Relaxed structures from a DFT study of an adlayer of SiH3 on Pt(111)

They can include metastable forms and reference structures, such as a clean host or a free molecule. Learned potentials proposed many of the starting structures, and made any amorphous part.

A slab (H12Pt76Si4), relaxed in rev-vdW-DF2 with the first 38 atoms held:
92
Lattice="12.1874 0 0 -6.0937 10.5546 0 0 0 22.5" pbc="T T F"
Pt 0 0 6
Pt 4.811 0.555 6
Pt 9.622 1.111 6
Pt 2.245 1.667 6
Pt 7.056 2.222 6
Pt -0.321 2.777 6
Pt 4.49 3.333 6
Pt 9.301 3.889 6
Pt 1.924 4.444 6
Pt 6.735 5 6
Pt -0.641 5.555 6
Pt 4.169 6.111 6
Pt -3.207 6.666 6
Pt 1.604 7.222 6
Pt 6.414 7.777 6
Pt -0.962 8.333 6
Pt 3.849 8.888 6
Pt -3.528 9.444 6
Pt 1.283 9.999 6
Pt 3.207 0.37 8.283
Pt 8.018 0.926 8.283
Pt 0.641 1.481 8.283
Pt 5.452 2.037 8.283
Pt 10.263 2.592 8.283
Pt 2.886 3.148 8.283
Pt 7.697 3.703 8.283
Pt 0.321 4.259 8.283
Pt 5.132 4.814 8.283
Pt -2.245 5.37 8.283
Pt 2.566 5.925 8.283
Pt 7.377 6.481 8.283
Pt 0 7.036 8.283
Pt 4.811 7.592 8.283
Pt -2.566 8.147 8.283
Pt 2.245 8.703 8.283
Pt -5.132 9.258 8.283
Pt -0.321 9.814 8.283
Pt 4.49 10.369 8.283
Pt 6.416 0.736 10.537
Pt 11.237 1.291 10.538
Pt 3.855 1.854 10.539
Pt 8.662 2.4 10.536
Pt -1.283 4.071 10.538
Pt -1.604 6.844 10.538
Pt 0.642 8.508 10.537
Pt 1.612 0.175 10.559
Pt 1.295 2.971 10.557
Pt 6.097 3.533 10.558
Pt 3.521 4.634 10.56
Pt 8.327 5.185 10.557
Pt 0.978 5.728 10.559
Pt 5.785 6.286 10.561
Pt 3.221 7.415 10.56
Pt -4.167 7.975 10.558
Pt 5.445 9.063 10.56
Pt -1.937 9.624 10.559
Pt 2.899 10.168 10.556
Pt 0.005 0.009 12.83
Pt 4.819 0.56 12.83
Pt 9.619 1.126 12.827
Pt 2.246 1.669 12.83
Pt 7.062 2.22 12.828
Pt -0.315 2.776 12.828
Pt 4.501 3.327 12.831
Pt 9.316 3.892 12.828
Pt -0.638 5.563 12.831
Pt 4.175 6.116 12.83
Pt -3.196 6.665 12.829
Pt 1.605 7.226 12.83
Pt 6.423 7.781 12.834
Pt -0.949 8.338 12.831
Pt 1.287 10.006 12.828
Pt 1.93 4.448 12.975
Pt 6.745 4.999 12.977
Pt 3.852 8.899 12.977
Pt -3.518 9.444 12.976
Si 1.969 4.42 15.309
Si 6.823 4.983 15.31
Si 3.823 9.01 15.308
Si -3.538 9.447 15.31
H 2.222 0.259 15.825
H 1.002 3.405 15.835
H 6.573 3.602 15.831
H 3.339 4.074 15.806
H 8.163 5.442 15.797
H 1.593 5.766 15.847
H -4.563 8.483 15.823
H -2.198 9.046 15.843
H 2.572 9.677 15.79
H 5 9.787 15.813
H 5.778 5.902 15.862
H 3.88 7.629 15.883

A slab (H12Pt76Si4), relaxed in rev-vdW-DF2 with the first 38 atoms held:
92
Lattice="12.1874 0 0 -6.0937 10.5546 0 0 0 22.5" pbc="T T F"
Pt 0 0 6
Pt 4.811 0.555 6
Pt 9.622 1.111 6
Pt 2.245 1.667 6
Pt 7.056 2.222 6
Pt -0.321 2.777 6
Pt 4.49 3.333 6
Pt 9.301 3.889 6
Pt 1.924 4.444 6
Pt 6.735 5 6
Pt -0.641 5.555 6
Pt 4.169 6.111 6
Pt -3.207 6.666 6
Pt 1.604 7.222 6
Pt 6.414 7.777 6
Pt -0.962 8.333 6
Pt 3.849 8.888 6
Pt -3.528 9.444 6
Pt 1.283 9.999 6
Pt 3.207 0.37 8.283
Pt 8.018 0.926 8.283
Pt 0.641 1.481 8.283
Pt 5.452 2.037 8.283
Pt 10.263 2.592 8.283
Pt 2.886 3.148 8.283
Pt 7.697 3.703 8.283
Pt 0.321 4.259 8.283
Pt 5.132 4.814 8.283
Pt -2.245 5.37 8.283
Pt 2.566 5.925 8.283
Pt 7.377 6.481 8.283
Pt 0 7.036 8.283
Pt 4.811 7.592 8.283
Pt -2.566 8.147 8.283
Pt 2.245 8.703 8.283
Pt -5.132 9.258 8.283
Pt -0.321 9.814 8.283
Pt 4.49 10.369 8.283
Pt 6.414 0.735 10.538
Pt 3.85 1.853 10.538
Pt 1.288 2.959 10.538
Pt 6.101 3.513 10.539
Pt 8.342 5.181 10.538
Pt 0.645 8.516 10.539
Pt 5.456 9.071 10.54
Pt 1.611 0.172 10.559
Pt 11.223 1.296 10.557
Pt 8.677 2.394 10.559
Pt -1.273 4.084 10.559
Pt 3.534 4.646 10.557
Pt 0.952 5.737 10.56
Pt 5.767 6.294 10.558
Pt -1.592 6.837 10.558
Pt 3.213 7.398 10.557
Pt -4.16 7.964 10.555
Pt -1.937 9.62 10.558
Pt 2.898 10.192 10.557
Pt 0.009 0.006 12.83
Pt 4.824 0.562 12.831
Pt 2.252 1.677 12.832
Pt 7.058 2.23 12.831
Pt -0.309 2.781 12.829
Pt 4.496 3.331 12.832
Pt 9.306 3.888 12.831
Pt 1.941 4.445 12.831
Pt 6.748 5.001 12.831
Pt -3.202 6.666 12.831
Pt 1.61 7.229 12.829
Pt 6.425 7.778 12.826
Pt -0.958 8.346 12.829
Pt 3.851 8.893 12.83
Pt 1.289 10 12.831
Pt 9.627 1.114 12.974
Pt -0.634 5.56 12.979
Pt 4.179 6.113 12.973
Pt -3.521 9.449 12.973
Si 9.729 1.079 15.306
Si -0.615 5.592 15.312
Si 4.195 6.238 15.304
Si -3.58 9.412 15.306
H 2.148 0.209 15.837
H 11.09 0.659 15.771
H -0.225 4.248 15.847
H -1.975 5.939 15.837
H 5.541 5.854 15.836
H 0.363 6.608 15.816
H 3.883 7.63 15.764
H -4.592 8.42 15.793
H -2.239 9.029 15.849
H 8.721 0.116 15.854
H 9.441 2.443 15.853
H 3.167 5.308 15.871

A slab (H12Pt76Si4), relaxed in rev-vdW-DF2 with the first 38 atoms held:
92
Lattice="12.1874 0 0 -6.0937 10.5546 0 0 0 22.5" pbc="T T F"
Pt 0 0 6
Pt 4.811 0.555 6
Pt 9.622 1.111 6
Pt 2.245 1.667 6
Pt 7.056 2.222 6
Pt -0.321 2.777 6
Pt 4.49 3.333 6
Pt 9.301 3.889 6
Pt 1.924 4.444 6
Pt 6.735 5 6
Pt -0.641 5.555 6
Pt 4.169 6.111 6
Pt -3.207 6.666 6
Pt 1.604 7.222 6
Pt 6.414 7.777 6
Pt -0.962 8.333 6
Pt 3.849 8.888 6
Pt -3.528 9.444 6
Pt 1.283 9.999 6
Pt 3.207 0.37 8.283
Pt 8.018 0.926 8.283
Pt 0.641 1.481 8.283
Pt 5.452 2.037 8.283
Pt 10.263 2.592 8.283
Pt 2.886 3.148 8.283
Pt 7.697 3.703 8.283
Pt 0.321 4.259 8.283
Pt 5.132 4.814 8.283
Pt -2.245 5.37 8.283
Pt 2.566 5.925 8.283
Pt 7.377 6.481 8.283
Pt 0 7.036 8.283
Pt 4.811 7.592 8.283
Pt -2.566 8.147 8.283
Pt 2.245 8.703 8.283
Pt -5.132 9.258 8.283
Pt -0.321 9.814 8.283
Pt 4.49 10.369 8.283
Pt 11.231 1.29 10.537
Pt 3.859 1.849 10.54
Pt 8.659 2.406 10.538
Pt -1.284 4.072 10.539
Pt -1.597 6.848 10.539
Pt 3.212 7.4 10.54
Pt 5.452 9.067 10.538
Pt 1.617 0.176 10.557
Pt 6.421 0.73 10.557
Pt 1.294 2.968 10.556
Pt 6.099 3.529 10.557
Pt 3.52 4.625 10.558
Pt 8.329 5.188 10.558
Pt 0.973 5.728 10.559
Pt 5.784 6.284 10.558
Pt -4.16 7.975 10.558
Pt 0.646 8.524 10.556
Pt -1.933 9.625 10.559
Pt 2.874 10.178 10.558
Pt 0.003 0.007 12.831
Pt 4.816 0.563 12.83
Pt 9.628 1.118 12.826
Pt 2.24 1.67 12.829
Pt 7.06 2.227 12.83
Pt -0.315 2.777 12.828
Pt 4.5 3.331 12.83
Pt 9.314 3.89 12.832
Pt -0.639 5.56 12.833
Pt 4.175 6.123 12.83
Pt -3.201 6.666 12.829
Pt 1.604 7.224 12.829
Pt 6.419 7.784 12.83
Pt -0.952 8.329 12.833
Pt 3.86 8.894 12.832
Pt 1.932 4.447 12.974
Pt 6.743 5.003 12.976
Pt -3.521 9.447 12.977
Pt 1.291 10.003 12.974
Si 2.022 4.405 15.307
Si 6.728 5.024 15.309
Si -3.478 9.462 15.311
Si 1.232 10.073 15.306
H 8.545 0.208 15.836
H 2.63 0.314 15.826
H 6.116 0.264 15.78
H 6.636 3.628 15.842
H 3.278 3.736 15.775
H 7.982 5.656 15.831
H 1.997 5.801 15.848
H 5.556 5.807 15.816
H -2.256 8.759 15.816
H 0.85 3.652 15.855
H 1.183 8.683 15.861
H -4.687 8.764 15.854
